Relaxed surfaces of TiCo3 (Pm-3m)

Miller indices refer to the conventional cell with roughly a = 3.6 Å. A slab's termination, or an adsorbate's site, needn't be the most stable one. Unless it was free, the lattice is the bulk crystal's, which may come from another functional.

A (111) slab with H added as an adsorbate (Co45HTi15, net moment 45.2 μB), relaxed in r2SCAN with the first 36 atoms held:
61
Lattice="7.6092 4.3931 0 0 8.7863 0 0 0 22.9838" pbc="T T F"
Ti 0 0 6.076
Co 1.288 2.185 6.148
Co 3.784 2.185 6.148
Co 0 4.416 6.148
Ti 2.536 4.393 6.076
Co 5.073 4.416 6.148
Co 1.248 6.578 6.148
Co 3.825 6.578 6.148
Co 6.321 6.578 6.148
Co 2.536 8.81 6.148
Ti 5.073 8.786 6.076
Co 6.361 10.971 6.148
Ti 0 2.929 8.126
Ti 5.073 2.929 8.126
Ti 2.536 7.322 8.126
Co 1.256 0.725 8.162
Co 2.536 2.943 8.162
Co 1.28 5.118 8.162
Co 3.793 5.118 8.162
Co 6.353 5.118 8.162
Co 0 7.336 8.162
Co 5.073 7.336 8.162
Co 3.817 9.512 8.162
Co 6.329 9.512 8.162
Co 0 1.464 10.242
Ti 2.536 1.464 10.242
Co 1.268 3.661 10.242
Co 3.805 3.661 10.242
Co 6.341 3.661 10.242
Ti 0 5.858 10.242
Co 2.536 5.858 10.242
Ti 5.073 5.858 10.242
Co 1.268 8.054 10.242
Co 3.805 8.054 10.242
Co 6.341 8.054 10.242
Co 5.073 10.251 10.242
Ti 0 0 12.343
Co 1.26 2.197 12.331
Co 3.825 2.209 12.314
Co 0 4.369 12.314
Co 5.077 4.386 12.331
Co 1.272 6.597 12.331
Co 3.784 6.602 12.314
Co 6.349 6.59 12.331
Co 2.532 8.779 12.331
Co 6.337 10.99 12.331
Ti 2.536 4.393 12.355
Ti 5.073 8.786 12.355
Co 2.526 2.901 14.327
Co 1.249 5.148 14.327
Co 3.834 5.13 14.327
Co 5.083 7.294 14.327
Co 3.775 9.523 14.327
Co 6.36 9.541 14.327
Co 1.287 0.743 14.361
Ti 5.046 2.913 14.387
Ti 0 2.96 14.387
Co 6.323 5.136 14.361
Co 0 7.301 14.361
Ti 2.563 7.306 14.387
H 0 0 15.311

A (111) slab with H added as an adsorbate (Co45HTi15, net moment 45.2 μB), relaxed in r2SCAN with the first 36 atoms held:
61
Lattice="7.6092 4.3931 0 0 8.7863 0 0 0 22.9838" pbc="T T F"
Ti 0 0 6.076
Co 1.288 2.185 6.148
Co 3.784 2.185 6.148
Co 0 4.416 6.148
Ti 2.536 4.393 6.076
Co 5.073 4.416 6.148
Co 1.248 6.578 6.148
Co 3.825 6.578 6.148
Co 6.321 6.578 6.148
Co 2.536 8.81 6.148
Ti 5.073 8.786 6.076
Co 6.361 10.971 6.148
Ti 0 2.929 8.126
Ti 5.073 2.929 8.126
Ti 2.536 7.322 8.126
Co 1.256 0.725 8.162
Co 2.536 2.943 8.162
Co 1.28 5.118 8.162
Co 3.793 5.118 8.162
Co 6.353 5.118 8.162
Co 0 7.336 8.162
Co 5.073 7.336 8.162
Co 3.817 9.512 8.162
Co 6.329 9.512 8.162
Co 0 1.464 10.242
Ti 2.536 1.464 10.242
Co 1.268 3.661 10.242
Co 3.805 3.661 10.242
Co 6.341 3.661 10.242
Ti 0 5.858 10.242
Co 2.536 5.858 10.242
Ti 5.073 5.858 10.242
Co 1.268 8.054 10.242
Co 3.805 8.054 10.242
Co 6.341 8.054 10.242
Co 5.073 10.251 10.242
Co 1.263 2.201 12.329
Co 3.825 2.212 12.311
Co 0 4.371 12.317
Co 5.081 4.387 12.336
Co 1.277 6.595 12.324
Co 3.784 6.605 12.311
Co 6.346 6.594 12.329
Co 2.528 8.78 12.336
Co 6.332 10.988 12.324
Ti 0 0.001 12.363
Ti 2.544 4.397 12.351
Ti 5.066 8.79 12.351
Co 2.549 2.906 14.322
Co 1.25 5.129 14.327
Co 3.839 5.129 14.326
Co 0 7.249 14.34
Co 5.06 7.3 14.322
Co 3.77 9.522 14.326
Co 6.359 9.523 14.327
Co 1.278 0.74 14.365
Ti 0 2.931 14.39
Co 6.331 5.133 14.365
Ti 2.547 7.313 14.389
Ti 5.062 11.706 14.389
H 0 1.111 15.402

A (111) slab with H added as an adsorbate (Co45HTi15, net moment 46.1 μB), relaxed in r2SCAN with the first 36 atoms held:
61
Lattice="7.6092 4.3931 0 0 8.7863 0 0 0 22.9838" pbc="T T F"
Ti 0 0 6.076
Co 1.288 2.185 6.148
Co 3.784 2.185 6.148
Co 0 4.416 6.148
Ti 2.536 4.393 6.076
Co 5.073 4.416 6.148
Co 1.248 6.578 6.148
Co 3.825 6.578 6.148
Co 6.321 6.578 6.148
Co 2.536 8.81 6.148
Ti 5.073 8.786 6.076
Co 6.361 10.971 6.148
Ti 0 2.929 8.126
Ti 5.073 2.929 8.126
Ti 2.536 7.322 8.126
Co 1.256 0.725 8.162
Co 2.536 2.943 8.162
Co 1.28 5.118 8.162
Co 3.793 5.118 8.162
Co 6.353 5.118 8.162
Co 0 7.336 8.162
Co 5.073 7.336 8.162
Co 3.817 9.512 8.162
Co 6.329 9.512 8.162
Co 0 1.464 10.242
Ti 2.536 1.464 10.242
Co 1.268 3.661 10.242
Co 3.805 3.661 10.242
Co 6.341 3.661 10.242
Ti 0 5.858 10.242
Co 2.536 5.858 10.242
Ti 5.073 5.858 10.242
Co 1.268 8.054 10.242
Co 3.805 8.054 10.242
Co 6.341 8.054 10.242
Co 5.073 10.251 10.242
Co 1.251 2.204 12.321
Co 3.813 2.206 12.316
Co 0 4.383 12.319
Co 5.072 4.376 12.32
Co 1.284 6.59 12.334
Co 3.796 6.599 12.316
Co 6.358 6.597 12.321
Co 2.537 8.769 12.32
Co 6.326 10.983 12.334
Ti 2.535 4.392 12.354
Ti 0 8.784 12.36
Ti 5.074 8.786 12.354
Co 1.293 0.764 14.332
Co 2.549 2.902 14.33
Co 3.81 5.143 14.328
Co 6.316 5.157 14.332
Co 0 7.332 14.341
Co 5.06 7.295 14.33
Co 3.799 9.536 14.328
Ti 5.076 2.943 14.407
Ti 0 2.952 14.41
Co 1.246 5.164 14.395
Ti 2.533 7.336 14.407
Co 6.363 9.557 14.395
H 0 4.691 15.485

A (111) slab with N added as an adsorbate (Co45NTi15, net moment 42.3 μB), relaxed in r2SCAN with the first 36 atoms held:
61
Lattice="7.6092 4.3931 0 0 8.7863 0 0 0 22.9838" pbc="T T F"
Ti 0 0 6.076
Co 1.288 2.185 6.148
Co 3.784 2.185 6.148
Co 0 4.416 6.148
Ti 2.536 4.393 6.076
Co 5.073 4.416 6.148
Co 1.248 6.578 6.148
Co 3.825 6.578 6.148
Co 6.321 6.578 6.148
Co 2.536 8.81 6.148
Ti 5.073 8.786 6.076
Co 6.361 10.971 6.148
Ti 0 2.929 8.126
Ti 5.073 2.929 8.126
Ti 2.536 7.322 8.126
Co 1.256 0.725 8.162
Co 2.536 2.943 8.162
Co 1.28 5.118 8.162
Co 3.793 5.118 8.162
Co 6.353 5.118 8.162
Co 0 7.336 8.162
Co 5.073 7.336 8.162
Co 3.817 9.512 8.162
Co 6.329 9.512 8.162
Co 0 1.464 10.242
Ti 2.536 1.464 10.242
Co 1.268 3.661 10.242
Co 3.805 3.661 10.242
Co 6.341 3.661 10.242
Ti 0 5.858 10.242
Co 2.536 5.858 10.242
Ti 5.073 5.858 10.242
Co 1.268 8.054 10.242
Co 3.805 8.054 10.242
Co 6.341 8.054 10.242
Co 5.073 10.251 10.242
Co 1.268 2.194 12.338
Co 3.836 2.215 12.311
Co 0 4.357 12.311
Ti 2.537 4.393 12.336
Co 5.076 4.394 12.338
Co 1.267 6.592 12.338
Co 3.774 6.608 12.311
Co 6.342 6.587 12.338
Co 2.534 8.787 12.338
Ti 5.073 8.786 12.336
Co 6.343 10.985 12.338
Ti 0 0 12.378
Co 2.542 2.908 14.317
Co 1.248 5.132 14.317
Co 3.821 5.14 14.317
Co 5.068 7.301 14.317
Co 3.79 9.533 14.317
Co 6.362 9.525 14.317
Co 1.339 0.773 14.392
Ti 5.042 2.911 14.372
Ti 0 2.965 14.372
Co 6.272 5.166 14.392
Co 0 7.242 14.392
Ti 2.568 7.304 14.372
N 0.002 0.001 15.199
